Relaxed structures: amorphous As34Ge15Se51

A learned potential made each cell by melting and quenching, and DFT then relaxed it at 0 K.

A cell of the glass, with its volume free (As34Ge15Se51), relaxed in r2SCAN+rVV10:
100
Lattice="14.1952 0 0 0 14.1952 0 0 0 14.1952" pbc="T T T"
As 10.747 4.68 0.006
Se 11.001 13.508 0.171
Se 4.972 5.016 0.337
Se 7.879 7.439 0.512
Se 11.584 6.826 0.851
Se 1.982 2.515 1.048
Se 12.545 3.408 1.1
Ge 8.019 9.703 1.135
Ge 2.679 4.755 1.274
Se 8.873 4.393 1.518
Ge 13.492 5.532 1.451
Se 5.461 1.124 1.574
As 1.525 12.47 1.666
Se 10.186 10.233 1.917
Se 3.306 10.864 1.883
As 5.219 6.846 2.11
Ge 3.384 1.524 2.71
As 8.874 6.498 2.695
Se 6.337 9.814 2.795
Se 14.18 11.254 3.037
As 1.573 7.632 3.127
Se 8.01 13.301 3.111
As 7.001 1.406 3.411
As 3.275 5.842 3.405
As 12.792 13.248 3.417
Se 6.674 5.794 3.648
Se 2.409 13.725 3.559
Se 14.139 5.927 3.685
Se 10.572 1.445 3.789
As 6.328 11.805 4.192
Se 10.608 5.056 4.443
Se 0.308 2.17 4.609
As 4.056 2.895 4.616
Se 11.355 11.909 4.822
Ge 9.834 13.695 4.809
As 5.346 0.921 5.264
As 14.134 14.116 5.436
Ge 2.059 8.102 5.517
Se 4.357 8.736 5.601
Ge 11.9 2.599 5.669
Se 7.65 10.635 5.819
As 7.882 3.745 6.24
As 3.467 10.955 6.158
As 2.176 2.515 6.302
Ge 10.645 6.3 6.386
Se 8.508 7.419 6.522
Se 1.224 10.099 6.501
Se 1.663 6.087 6.701
Se 12.377 7.96 6.671
Se 8.877 14.145 6.907
Se 12.431 0.542 7.019
Se 2.616 0.378 7.125
As 6.454 1.943 7.289
Se 9.795 2.94 7.561
Ge 7.581 12.229 7.591
As 13.101 4.38 7.783
As 5.369 13.246 7.901
As 7.823 5.644 7.99
As 13.919 6.737 8.071
Se 4.745 3.268 8.424
As 10.795 4.981 8.495
Se 4.209 11.197 8.46
Se 5.701 6.574 8.593
As 10.151 9.903 8.753
As 0.461 1.533 9.308
Se 8.337 11.256 9.6
Se 14.006 10.082 9.796
Se 11.408 13.083 9.836
Se 13.882 3.752 9.971
Se 9.535 7.968 9.984
Se 7.682 1.045 10.126
Ge 4.252 1.684 10.144
As 5.684 13.855 10.327
Se 1.967 7.439 10.438
Ge 11.807 10.815 10.367
Ge 13.055 0.292 10.88
Ge 6.171 6.184 10.941
Se 2.084 1.703 11.127
Se 12.67 6.731 11.18
As 3.425 9.271 11.151
Se 8.086 4.793 11.399
As 0.11 8.447 11.611
As 1.924 12.687 11.614
Se 11.466 1.884 11.74
Se 6.726 8.381 11.679
Ge 7.269 2.603 11.911
As 10.674 7.81 12.126
Se 4.959 2.652 12.268
As 4.102 5.912 12.348
As 9.853 0.212 12.399
As 11.772 9.986 12.656
Se 14.031 13.253 12.688
As 2.065 10.507 12.819
As 4.691 8.239 13.017
Se 3.474 13.533 13.302
Se 7.844 11.278 13.534
Se 8.574 1.818 13.754
As 4.172 11.275 13.858
Ge 10.19 11.319 13.992
Se 1.119 5.947 14.106

A cell of the glass, with its volume free (As34Ge15Se51), relaxed in r2SCAN+rVV10:
100
Lattice="14.1896 0 0 0 14.1896 0 0 0 14.1896" pbc="T T T"
Se 3.866 6.697 0.038
Se 10.723 7.873 0.032
As 4.284 4.316 0.073
Se 11.469 11.88 0.069
As 0.136 5.722 0.477
Se 14.064 9.089 0.663
Se 13.274 0.352 0.912
As 8.517 10.149 0.928
Ge 5.719 7.822 1.156
Se 9.819 1.26 1.271
Se 4.531 13.723 1.262
Se 7.518 6.332 1.522
As 2.153 13.163 1.45
Se 0.928 3.759 1.593
As 2.841 10.754 1.708
Ge 10.332 13.117 1.783
Se 6.264 2.774 2.07
Se 8.134 12.266 2.056
Ge 11.449 3.202 2.246
As 13.791 10.846 2.305
As 5.149 11.14 2.492
As 4.415 1.446 2.74
Ge 8.295 1.986 3.051
Ge 13.537 0.271 3.256
Se 5.257 8.77 3.315
Se 12.061 9.584 3.352
As 1.535 7.974 3.507
Se 9.464 3.938 3.584
Se 12.46 5.794 3.721
As 1.58 10.409 3.781
Se 11.634 13.049 3.809
Se 1.584 13.765 3.785
As 4.019 6.104 4.222
Ge 13.411 7.898 4.336
Se 13.048 2.26 4.508
Se 3.16 3.835 4.464
Ge 5.493 0.193 4.606
Se 4.885 12.07 4.701
Se 7.881 0.469 4.82
Se 9.639 7.502 4.866
Se 6.149 6.098 5.374
Se 2.593 7.473 5.622
As 8.239 9.134 5.847
As 11.966 4.755 5.896
As 11.543 1.189 6.278
Se 9.848 10.86 6.296
Ge 4.256 3.18 6.467
As 6.571 4.055 6.516
Se 4.337 0.785 6.604
As 0.097 5.212 6.711
Ge 11.116 6.967 6.675
Se 13.123 8.301 6.661
Se 12.968 13.527 6.757
As 0.947 2.884 7.188
As 3.277 10.953 7.446
As 7.977 11.929 7.381
Se 4.668 8.999 7.85
Se 11.66 2.736 8.118
As 7.914 8.149 8.145
Se 2.905 3.821 8.316
Se 9.058 13.727 8.537
Se 10.087 7.276 8.773
Se 4.807 12.304 8.805
Se 6.419 4.576 8.883
Se 13.624 10.905 8.931
As 6.976 2.216 9.107
Se 13.711 5.46 9.06
Ge 13.569 13.249 9.06
As 13.826 3.062 9.301
As 8.01 10.321 9.311
Ge 1.766 10.664 9.411
Se 1.534 14.15 9.434
As 5.572 10.217 9.794
Se 4.95 1.484 10.178
As 10.294 12.521 10.225
As 2.111 8.419 10.454
Se 12.025 14.156 10.615
Se 8.534 2.15 10.92
As 2.403 12.486 10.998
Se 14.049 8.422 11.388
Se 6.734 12.745 11.797
Se 9.263 5.259 12.126
Ge 11.48 6.509 12.19
As 5.502 0.614 12.275
As 2.833 3.848 12.269
Se 7.27 8.3 12.311
Se 1.081 5.433 12.424
Se 3.112 9.535 12.405
As 9.023 13.164 12.371
Se 0.47 12.286 12.537
Se 6.088 4.295 12.593
Se 12.583 2.969 12.783
Se 2.077 1.582 12.887
Ge 0.821 9.988 12.911
As 7.307 2.24 12.964
As 9.686 10.834 13.035
Ge 8.664 6.877 13.68
As 6.333 9.782 13.941
Ge 0.188 2.238 14.126
As 12.024 4.928 14.096

A cell of the glass, with its volume free (As34Ge15Se51), relaxed in r2SCAN+rVV10:
100
Lattice="14.3498 0 0 0 14.3498 0 0 0 14.3498" pbc="T T T"
As 4.388 1.919 0.527
Se 10.778 3.902 0.453
Se 4.854 4.31 0.52
Se 5.596 7.685 0.51
Se 10.76 10.697 0.496
Se 7.028 11.19 0.587
Ge 5.001 9.975 0.859
Ge 0.322 0.034 0.991
Ge 8.04 2.078 1.102
Se 0.279 5.617 1.148
Se 2.124 12.911 1.426
Se 0.056 9.461 1.569
As 8.769 4.398 1.761
Se 9.764 0.605 1.875
Se 6.06 0.996 1.946
As 11.471 2.325 2.127
As 2.59 8.012 2.34
Ge 13.336 7.297 2.494
Ge 10.118 10.157 2.718
Ge 4.463 4.665 2.833
Se 3.796 10.126 2.916
Se 2.415 3.486 3.124
Se 14.301 0.605 3.292
Se 9.794 7.889 3.393
As 7.352 8.003 3.499
Se 8.25 11.389 3.495
As 10.312 3.982 3.635
Se 4.379 6.858 3.619
As 2.186 14.052 3.599
Se 12.105 10.974 3.736
Se 0.996 7.385 4.165
Se 6.139 3.962 4.384
As 7.849 5.717 4.465
Ge 1.487 5.002 4.68
As 9.114 2.168 4.792
Se 13.633 4.174 4.931
As 1.325 12.229 5.078
As 11.216 12.476 5.396
Se 7.825 13.85 5.599
Se 6.748 8.823 5.722
As 8.881 11.641 5.824
Se 11.176 1.471 5.984
Se 4.735 0.818 6.409
Se 1.456 1.542 6.38
Se 3.271 11.863 6.517
Se 2.802 4.835 6.638
As 7.807 6.908 6.674
Se 8.248 3.353 6.807
As 0.319 13.721 6.827
As 13.811 3.35 7.184
As 14.29 7.202 7.233
Se 1.875 8.621 7.249
As 12.112 11.196 7.337
Se 10.498 9.465 7.642
Ge 6.541 14.113 7.553
Ge 10.355 2.86 7.702
Se 5.937 6.12 7.93
As 3.119 1.072 8.125
Se 11.746 4.851 8.062
As 1.001 5.107 8.167
As 2.204 12.986 8.336
Se 6.244 12.135 8.827
Se 10.958 12.645 8.95
As 2.873 7.723 9.217
Se 7.351 1.168 9.278
Se 13.242 7.888 9.267
As 7.373 4.99 9.496
As 9.587 10.825 9.673
Se 10.431 2.034 9.945
Se 4.075 9.681 9.931
Se 8.757 6.933 10.026
Ge 12.055 3.737 10.224
Se 14.264 2.833 10.392
Ge 7.108 13.551 10.609
Ge 0.825 7.891 10.651
As 13.829 0.467 10.924
Se 4.581 3.091 11.146
Se 11.023 9.663 11.285
As 5.816 5.131 11.453
Se 9.1 12.921 11.597
Se 11.796 5.316 11.91
Se 0.983 5.891 11.964
Ge 9.455 5.881 12.027
Se 0.422 9.785 12.043
Se 1.569 0.334 12.115
As 3.968 8.695 12.124
Se 5.26 13.779 12.122
As 6.311 8.129 12.635
Ge 5.655 1.675 12.747
As 7.298 10.455 12.668
As 8.051 2.165 12.94
As 12.695 1.218 13.034
As 7.615 4.586 13.099
Ge 9.564 9.538 13.138
Se 3.691 10.738 13.368
As 13.906 6.892 13.627
As 0.678 1.907 13.768
Se 9.621 7.298 13.953
As 1.24 8.624 14.016
Se 12.76 13.487 14.267

A cell of the glass, with its volume free (As34Ge15Se51), relaxed in r2SCAN+rVV10:
100
Lattice="14.3109 0 0 0 14.3109 0 0 0 14.3109" pbc="T T T"
Se 9.396 11.928 0.118
Se 2.039 13.423 0.118
Se 12.649 6.462 0.324
Se 4.511 2.181 0.353
Se 6.063 13.066 0.387
Ge 1.992 5.74 0.548
Ge 11.074 8.197 0.697
Ge 2.849 11.253 0.735
Se 4.343 5.842 0.766
Se 6.769 9.194 0.775
Se 8.543 0.926 1.043
Se 10.012 4.404 1.008
Se 1.176 9.637 1.181
As 12 10.316 1.578
As 12.292 0.885 2.104
Se 13.13 3.12 2.362
As 9.868 11.26 2.361
Se 9.762 7.311 2.489
Ge 8.39 9.231 2.511
Se 1.182 6.212 2.73
As 6.918 3.797 2.766
Se 4.028 11.437 2.821
As 9.828 1.056 3.014
As 3.621 13.817 3.017
As 9.427 3.488 3.181
As 3.083 7.614 3.275
Se 0.303 12.549 3.325
Ge 0.568 10.177 3.458
Se 12.699 9.227 3.595
Se 6.681 5.91 3.849
Se 3.544 3.679 4.1
As 5.638 0.06 4.326
As 7.011 11.593 4.446
Ge 5.6 2.542 4.501
Se 7.268 9.174 4.581
As 13.078 3.461 4.734
Ge 4.371 5.859 4.652
Se 1.329 1.245 4.887
As 2.023 13.243 4.851
As 13.267 0.992 5.027
Se 1.935 8.913 4.989
As 10.645 3.867 5.373
Se 11.066 6.212 5.482
Se 8.542 12.415 6.119
As 5.191 11.392 6.173
As 12.428 12.421 6.449
Se 4.924 13.791 6.566
Se 6.59 2.582 6.652
Se 14.252 10.986 6.751
As 3.995 5.865 7.079
Se 0.433 3.631 7.256
As 13.173 0.373 7.399
As 0.221 5.993 7.43
As 4.756 8.168 7.521
Se 10.88 1.093 7.58
Se 7.99 5.943 7.621
Ge 6.026 4.617 7.719
Ge 12.092 6.031 7.669
As 7.084 11.59 7.879
Se 8.42 9.573 8.119
As 1.615 13.76 8.333
Se 11.245 11.674 8.44
As 1.866 9.926 8.518
Ge 6.931 7.813 8.614
Se 2.926 1.506 8.825
Se 11.259 4.207 8.966
Se 11.463 7.851 9.078
Ge 10.269 13.697 9.111
As 3.199 11.957 9.158
Se 8.008 0.104 9.532
As 1.041 2.832 9.501
Se 3.67 8.545 9.606
As 0.713 6.438 9.837
Se 5.825 3.766 9.943
Se 2.393 4.754 10.055
Se 0.279 13.673 10.316
Se 0.589 9.985 10.538
As 11.138 5.999 10.623
As 7.583 5.141 10.896
Se 6.708 7.396 10.951
As 1.82 11.992 11.244
As 13.399 5.375 11.412
Se 10.882 13.596 11.386
Se 7.359 10.925 11.549
Se 4.613 13.822 11.541
As 8.726 0.271 11.814
Se 9.462 2.639 11.85
As 4.555 5.369 12.731
As 13.645 7.479 12.692
Ge 5.543 11.921 12.692
As 3.293 3.118 12.789
Se 9.875 8.275 12.928
Se 6.803 4.652 13.125
Se 1.715 7.345 13.105
Se 3.941 10.214 13.156
Ge 8.348 10 13.517
Ge 4.211 0.009 13.875
Se 1.281 3.652 13.977
Se 12.061 1.131 14.055
Ge 10.04 2.353 14.114

A cell of the glass, with its volume free (As34Ge15Se51), relaxed in r2SCAN+rVV10:
100
Lattice="14.3099 0 0 0 14.3099 0 0 0 14.3099" pbc="T T T"
Se 8.585 10.924 0.011
Se 4.345 2.124 0.389
As 8.444 1.716 0.792
As 11.444 7.497 0.824
Se 3.505 7.885 0.901
As 1.108 8.112 0.87
As 3.747 5.497 1.022
Se 9.622 5.928 1.014
As 2.089 2.192 1.24
Se 13.287 3.911 1.242
As 6.729 14.264 1.319
Se 11.781 12.173 1.443
Se 6.092 5.805 1.546
As 13.538 10.449 1.5
Ge 12.83 6.052 2.26
Ge 8.152 11.115 2.351
Se 2.746 10.695 2.579
As 14.129 0.516 2.844
Se 2.277 0.463 2.917
Se 6.102 10.129 2.932
Se 0.592 6.992 2.966
Se 8.254 13.412 2.982
Se 10.099 9.962 3.18
As 0.58 11.663 3.246
Se 11.357 1.908 3.251
As 13.569 2.891 3.388
Ge 9.525 5.719 3.381
Ge 4.794 12.191 3.57
Se 4.602 3.031 3.716
Ge 6.199 4.741 3.679
Se 8.371 3.695 3.837
Se 8.045 7.45 4.227
Se 11.69 5.839 4.363
Se 3.258 7.472 4.813
Ge 2.685 9.783 4.847
Se 13.851 0.071 5.193
As 11.461 0.565 5.221
Se 0.422 10.321 5.269
As 9.899 9.485 5.574
As 6.761 6.045 5.7
Se 5.879 0.204 5.937
Se 4.151 11.309 5.877
Ge 4.826 2.423 6.057
Se 7.972 10.817 6.234
Se 2.413 1.969 6.264
As 5.075 7.748 6.391
Se 11.495 11.073 6.637
Se 11.545 2.375 6.849
Se 0.612 5.49 6.792
Se 10.992 6.467 7.457
Ge 9.556 11.795 7.75
Se 9.098 14.129 7.907
As 4.346 5.943 7.959
As 2.738 13.521 7.953
As 5.238 14.031 8.175
Ge 2.04 6.674 8.296
Se 1.558 8.982 8.362
Ge 11.258 0.7 8.484
As 2.362 2.734 8.479
Se 12.856 13.247 8.479
As 0.112 4.108 8.685
Se 7.264 8.15 8.72
As 3.71 9.997 8.867
As 5.118 2.052 8.988
As 7.608 2.43 9.267
As 7.921 4.857 9.28
As 11.671 5.543 9.502
As 6.944 10.439 9.485
Se 1.865 0.728 9.647
As 10.524 7.745 9.7
Se 2.714 11.936 9.85
Ge 5.422 7.117 9.856
Se 9.25 10.856 9.946
Se 12.605 8.901 10
Se 1.197 5.579 10.26
Se 9.893 4.12 10.424
Se 11.804 1.575 10.611
As 13.327 13.99 10.753
As 4.089 8.823 11.074
Se 6.56 5.482 11.183
As 4.717 1.203 11.302
Ge 7.159 1.66 11.617
As 6.256 9.828 11.827
Se 11.944 12.313 11.791
As 8.606 13.964 11.96
Se 1.402 2.869 12.343
Se 9.887 8.142 12.34
As 12.099 9.019 12.38
Se 5.315 11.963 12.46
Ge 3.78 3.101 12.585
Se 3.978 5.47 12.925
As 12.5 6.68 13.04
Se 7.401 3.144 13.473
Se 0.601 6.523 13.492
Se 9.974 0.616 13.636
As 1.417 0.806 13.6
Ge 7.26 12.776 13.655
Se 13.329 0.94 13.799
Ge 12.942 12.888 13.855
Se 0.61 11.587 14.16

A cell of the glass, with its volume free (As34Ge15Se51), relaxed in r2SCAN+rVV10:
100
Lattice="14.1801 0 0 0 14.1801 0 0 0 14.1801" pbc="T T T"
Se 10.678 13.815 0.03
Se 0.156 0.627 0.134
Se 9.592 7.284 0.12
As 3.73 13.34 0.09
As 8.945 3.126 0.346
As 4.354 6.235 0.423
Se 0.766 7.719 0.613
Se 6.08 13.041 0.601
Se 1.068 11.324 0.72
As 11.059 1.821 0.937
As 9.429 10.446 0.895
Se 6.018 8.921 1.037
As 2.887 9.894 1.391
Se 5.859 4.694 1.564
As 1.331 1.905 1.921
As 9.558 12.768 1.876
As 11.143 4.934 2.134
Se 7.811 2.124 2.237
As 11.527 9.809 2.183
As 9.246 6.539 2.424
As 2.591 14.025 2.397
Se 8.224 9.715 2.869
Ge 5.532 12.909 2.906
Se 0.53 5.087 2.962
As 12.799 6.538 3.083
As 9.96 1.478 3.152
Se 4.056 11.027 3.24
Se 11.397 11.99 3.236
Se 4.515 0.793 3.434
Se 3.663 7.242 3.352
Ge 5.007 5.314 3.692
As 10.062 8.482 3.792
As 13.973 1.235 3.895
Se 10.803 3.551 4.065
Se 7.411 12.827 4.342
Se 0.893 8.614 4.479
Se 3.476 3.805 4.624
As 1.84 6.295 4.647
Se 0.303 11.86 4.677
Se 6.943 5.784 5.01
As 1.484 13.917 4.957
Se 12.178 6.229 5.417
As 0.228 2.952 5.83
Se 6.562 9.533 5.837
Ge 13.416 8.144 6.078
Se 11.863 9.898 6.439
Ge 6.321 12.982 6.461
Ge 6.062 7.327 6.601
Se 5.514 1.067 6.834
Ge 13.412 11.677 6.773
Se 12.363 2.967 7.008
Ge 4.435 4.343 7.011
As 4.937 10.879 7.017
As 0.86 0.975 7.231
Se 3.891 6.845 7.27
Se 11.812 13.335 7.375
Se 9.001 3.624 7.476
Se 8.358 12.695 7.636
Se 0.29 7.663 8.134
Se 2.275 4.076 8.207
Se 0.952 11.429 8.346
Se 7.633 7.161 8.401
As 12.993 0.836 8.636
As 9.074 1.682 8.841
Ge 6.618 1.513 8.933
As 2.529 1.868 9.02
Ge 7.728 4.886 9.022
As 12.381 7.018 9.139
Se 5.546 10.655 9.332
Ge 7.285 12.335 9.69
Se 5.791 3.608 9.772
Ge 14.153 12.997 9.91
As 13.529 4.971 9.988
As 10.788 10.942 10.105
Se 5.933 14.107 10.553
Se 1.004 2.41 10.849
Se 9.095 5.141 10.955
Se 1.16 6.295 10.98
Ge 9.262 2.747 11.103
As 5.252 7.537 11.052
Se 9.087 12.278 11.252
Se 1.991 12.973 11.292
As 12.533 7.956 11.446
As 14.166 9.849 11.395
As 12.654 11.797 11.54
Se 7.11 9 11.581
Se 10.449 9.078 11.6
Se 11.543 2.371 11.692
As 12.001 4.746 11.993
Se 3.413 8.409 12.328
Ge 1.69 0.816 12.477
Se 7.893 1.811 12.792
Se 6.108 5.875 12.795
Se 3.849 1.355 13.342
Ge 0.988 5.878 13.285
Ge 7.384 7.818 13.62
As 4.569 10.104 13.653
Se 13.544 4.259 13.763
As 13.752 9.665 13.878
Se 2.827 4.542 13.967
